Relaxed structures from a DFT study of one Na atom on free-standing monolayer 1H-MoS2 with Re in place of one Mo

They can include metastable forms and reference structures, such as a clean host or a free molecule. Learned potentials proposed many of the starting structures, and made any amorphous part.

A slab (Mo26NaReS54), relaxed in r2SCAN+rVV10:
82
Lattice="14.2758 8.2421 0 -14.2758 8.2421 0 0 0 17" pbc="T T F"
S -4.763 4.574 5.925
S -1.592 4.574 5.922
S 1.59 4.573 5.922
S 4.761 4.574 5.925
S -9.514 7.319 5.923
S -6.346 7.316 5.92
S -3.174 7.318 5.92
S -0.001 7.316 5.924
S 3.172 7.317 5.92
S 6.343 7.316 5.92
S 9.511 7.319 5.922
S -11.091 10.072 5.92
S -7.926 10.064 5.924
S -4.761 10.063 5.92
S -1.591 10.058 5.924
S 1.588 10.058 5.925
S 4.759 10.062 5.92
S 7.924 10.064 5.924
S 11.088 10.073 5.92
S -6.345 12.811 5.924
S -3.175 12.805 5.922
S -0.001 12.793 5.92
S 3.173 12.805 5.922
S 6.343 12.811 5.924
S -0.002 1.815 5.956
S -1.578 15.563 5.958
S 1.576 15.562 5.958
Mo -1.622 2.755 7.479
Mo 1.619 2.754 7.479
Mo -6.347 5.488 7.476
Mo -3.173 5.492 7.477
Mo -0.001 5.484 7.477
Mo 3.171 5.492 7.477
Mo 6.345 5.488 7.476
Mo -7.927 8.229 7.477
Mo -4.76 8.232 7.475
Mo -1.59 8.229 7.476
Mo 1.587 8.229 7.476
Mo 4.758 8.232 7.475
Mo 7.924 8.229 7.477
Mo -11.075 8.255 7.478
Mo 11.071 8.255 7.478
Mo -9.51 10.984 7.48
Mo -6.343 10.979 7.476
Mo -3.181 10.976 7.477
Mo -0.001 10.969 7.48
Mo 3.179 10.976 7.477
Mo 6.341 10.979 7.476
Mo 9.508 10.984 7.48
Mo -4.758 13.727 7.477
Mo -1.585 13.686 7.478
Mo 1.583 13.686 7.478
Mo 4.756 13.727 7.477
Re 0 16.479 7.477
S -0.002 1.826 8.999
S -4.764 4.578 9.029
S -1.593 4.579 9.031
S 1.59 4.578 9.031
S 4.762 4.578 9.029
S -9.509 7.317 9.031
S -6.344 7.316 9.031
S -3.175 7.319 9.031
S -0.001 7.317 9.027
S 3.173 7.319 9.031
S 6.342 7.316 9.031
S 9.507 7.317 9.031
S -11.086 10.075 9.038
S -7.922 10.063 9.03
S -4.762 10.061 9.031
S -1.594 10.055 9.029
S 1.591 10.055 9.029
S 4.759 10.061 9.031
S 7.92 10.063 9.03
S 11.084 10.075 9.038
S -6.347 12.811 9.028
S -3.179 12.802 9.032
S -0.001 12.789 9.038
S 3.177 12.801 9.032
S 6.344 12.811 9.027
S -1.588 15.557 8.998
S 1.586 15.556 8.998
Na -0.001 16.474 11.08

A slab (Mo26NaReS54), relaxed in r2SCAN+rVV10:
82
Lattice="14.2758 8.2421 0 -14.2758 8.2421 0 0 0 17" pbc="T T F"
S -1.592 4.608 5.943
S -12.619 7.293 5.911
S 9.481 7.318 5.95
S -0.041 1.774 6.018
S -3.203 1.853 5.968
S -7.922 4.573 5.961
S -4.761 4.596 5.965
S 1.572 4.553 5.96
S 4.749 4.571 5.959
S 7.927 4.579 5.964
S -9.493 7.318 5.957
S -6.334 7.335 5.958
S -3.171 7.346 5.956
S -0.003 7.33 5.96
S 3.157 7.314 5.958
S 6.325 7.319 5.959
S 12.723 7.402 6.028
S -11.105 10.061 5.96
S -7.93 10.074 5.957
S -4.752 10.091 5.96
S -1.585 10.09 5.961
S 1.584 10.076 5.957
S 4.754 10.064 5.96
S 7.911 10.068 5.967
S -3.16 12.846 5.964
S 0.01 12.834 5.961
S 3.19 12.809 5.958
Mo 1.581 2.726 7.516
Mo -4.789 2.764 7.52
Mo -1.648 2.82 7.519
Mo -9.502 5.488 7.515
Mo -6.343 5.506 7.516
Mo -3.164 5.521 7.516
Mo -0.009 5.494 7.514
Mo 3.159 5.481 7.513
Mo 6.333 5.49 7.516
Mo 9.513 5.498 7.521
Re -14.087 8.146 7.517
Mo -11.085 8.212 7.515
Mo -7.919 8.243 7.513
Mo 1.581 8.244 7.513
Mo 4.742 8.23 7.515
Mo 7.903 8.228 7.522
Mo -4.752 8.259 7.514
Mo -1.587 8.255 7.514
Mo 10.999 8.27 7.518
Mo -9.521 10.98 7.513
Mo -6.347 10.991 7.515
Mo -3.166 11.007 7.519
Mo 0.006 11.001 7.515
Mo 3.175 10.983 7.514
Mo 6.335 10.984 7.52
Mo -1.572 13.75 7.518
Mo 1.622 13.745 7.515
S -0.033 1.775 9.016
S 12.734 7.392 9.005
S -3.203 1.871 9.071
S -7.924 4.578 9.071
S -4.763 4.604 9.068
S -1.589 4.617 9.089
S 1.574 4.556 9.068
S 4.746 4.569 9.068
S 7.921 4.573 9.069
S -12.612 7.289 9.121
S -9.491 7.319 9.07
S -6.335 7.337 9.07
S -3.171 7.348 9.073
S -0.002 7.332 9.066
S 3.155 7.314 9.069
S 6.316 7.315 9.074
S 9.469 7.309 9.095
S -11.102 10.061 9.069
S -7.932 10.072 9.07
S -4.755 10.089 9.071
S -1.581 10.086 9.069
S 1.585 10.075 9.069
S 4.749 10.063 9.072
S 7.907 10.072 9.074
S -3.157 12.842 9.073
S 0.014 12.83 9.069
S 3.191 12.808 9.07
Na 11.165 8.244 11.089

A slab (Mo26NaReS54), relaxed in r2SCAN+rVV10:
82
Lattice="14.2758 8.2421 0 -14.2758 8.2421 0 0 0 17" pbc="T T F"
S -0.001 1.923 5.896
S -3.191 12.799 5.936
S 3.188 12.799 5.937
S -3.158 1.836 5.956
S 3.155 1.836 5.956
S -4.763 4.579 5.951
S -1.592 4.605 5.953
S 1.59 4.605 5.953
S 4.76 4.579 5.951
S -9.552 7.329 5.955
S -6.367 7.323 5.952
S -3.189 7.33 5.952
S -0.001 7.337 5.954
S 3.186 7.33 5.952
S 6.365 7.323 5.952
S 9.55 7.329 5.955
S -7.947 10.071 5.954
S -4.778 10.065 5.95
S -1.604 10.058 5.959
S 1.601 10.058 5.959
S 4.775 10.065 5.951
S 7.944 10.071 5.954
S -6.342 12.819 5.956
S -0.001 12.767 5.956
S 6.34 12.819 5.956
S -1.502 15.56 6.025
S 1.499 15.56 6.025
Re -0.001 0.24 7.509
Mo -4.748 2.75 7.51
Mo -1.564 2.78 7.512
Mo 1.561 2.78 7.512
Mo 4.745 2.75 7.51
Mo -6.351 5.493 7.508
Mo -3.182 5.504 7.508
Mo -0.001 5.514 7.509
Mo 3.18 5.505 7.508
Mo 6.349 5.493 7.508
Mo -7.953 8.239 7.509
Mo -4.78 8.239 7.508
Mo -1.599 8.236 7.51
Mo 1.597 8.236 7.51
Mo 4.777 8.239 7.508
Mo 7.951 8.239 7.509
Mo -11.124 8.25 7.513
Mo 11.122 8.25 7.513
Mo -0.001 10.947 7.515
Mo -6.355 10.983 7.509
Mo -3.202 10.982 7.512
Mo 3.199 10.982 7.512
Mo 6.353 10.983 7.509
Mo -1.603 13.623 7.511
Mo 1.601 13.622 7.511
Mo -4.747 13.733 7.511
Mo 4.745 13.733 7.511
S -1.511 15.567 8.996
S 1.508 15.566 8.996
S -3.161 1.842 9.065
S 3.159 1.842 9.065
S -0.001 1.927 9.127
S -4.763 4.581 9.064
S -1.593 4.608 9.065
S 1.591 4.608 9.065
S 4.761 4.581 9.065
S -9.545 7.329 9.065
S -6.366 7.322 9.063
S -3.19 7.328 9.065
S -0.001 7.335 9.065
S 3.188 7.328 9.065
S 6.363 7.322 9.064
S 9.543 7.329 9.065
S -7.946 10.071 9.063
S -4.781 10.062 9.068
S -1.609 10.052 9.064
S 1.606 10.052 9.064
S 4.778 10.063 9.068
S 7.943 10.071 9.063
S -6.346 12.819 9.061
S -3.197 12.797 9.088
S -0.001 12.756 9.069
S 3.195 12.797 9.088
S 6.343 12.819 9.061
Na -0.002 14.638 11.104
